Relaxed structures: P3121 Te(10-10) on Fm-3m BaF2(110)

1 cell of Te(10-10) on 1 of BaF2(110), with [1-210] along [1-10]; the film is strained by +3.4% and −2.6% in the plane and −1.4% along its normal. The learned potential PET-MAD placed the film on the substrate, for up to three pairs of terminations. DFT then relaxed up to 6 Å on each side of the interface, with the rest of the substrate held and the rest of the film rigid, and the same atoms of each slab alone.

The interface (Ba9F18Te18), relaxed in r2SCAN+rVV10:
45
Lattice="4.3524 0 0 0 6.1552 0 0 0 56" pbc="T T F"
F 2.176 1.424 7.502
F 2.177 4.73 7.491
Ba 4.351 0 7.579
F 0 1.529 9.636
Ba 2.174 3.079 9.556
F 4.351 4.629 9.635
Ba 4.351 0.001 11.83
F 2.175 1.545 11.798
F 2.177 4.61 11.798
F 0 1.539 13.996
Ba 2.176 3.078 13.996
F 0 4.616 13.996
Ba 0 0 16.173
F 2.176 1.539 16.173
F 2.176 4.616 16.173
F 0 1.539 18.349
Ba 2.176 3.078 18.349
F 0 4.616 18.349
F 2.176 1.542 20.539
F 2.175 4.61 20.544
Ba 4.351 6.155 20.521
F 0.001 1.528 22.707
F 4.346 4.624 22.717
Ba 2.174 3.072 22.766
F 2.19 1.408 24.804
Ba 4.344 6.143 24.802
F 2.15 4.647 24.9
Te 1.38 2.926 27.312
Te 4.067 4.975 28.338
Te 1.424 0.931 29.302
Te 3.59 2.968 31.208
Te 1.871 5.033 32.199
Te 3.605 0.925 33.189
Te 1.424 2.98 35.001
Te 4.047 5.033 36.014
Te 1.429 0.925 37.003
Te 3.6 2.98 38.816
Te 1.871 5.033 39.828
Te 3.605 0.925 40.818
Te 1.424 2.98 42.63
Te 4.047 5.033 43.643
Te 1.412 0.947 44.618
Te 3.579 3.082 46.506
Te 1.863 5.133 47.593
Te 3.537 1.036 48.474

The strained slab of P3121 Te(10-10) alone (Te18), relaxed in r2SCAN+rVV10:
18
Lattice="4.3524 0 0 0 6.1552 0 0 0 34.56" pbc="T T F"
Te 1.373 2.906 6.758
Te 4.043 4.965 7.676
Te 1.423 0.874 8.707
Te 3.6 2.99 10.558
Te 1.881 5.054 11.562
Te 3.616 0.946 12.551
Te 1.435 3.001 14.363
Te 4.058 5.054 15.376
Te 1.44 0.946 16.366
Te 3.611 3.001 18.178
Te 1.881 5.054 19.191
Te 3.616 0.946 20.18
Te 1.435 3.001 21.992
Te 4.058 5.054 23.005
Te 1.423 0.967 23.98
Te 3.59 3.103 25.869
Te 1.874 5.154 26.955
Te 3.548 1.057 27.836
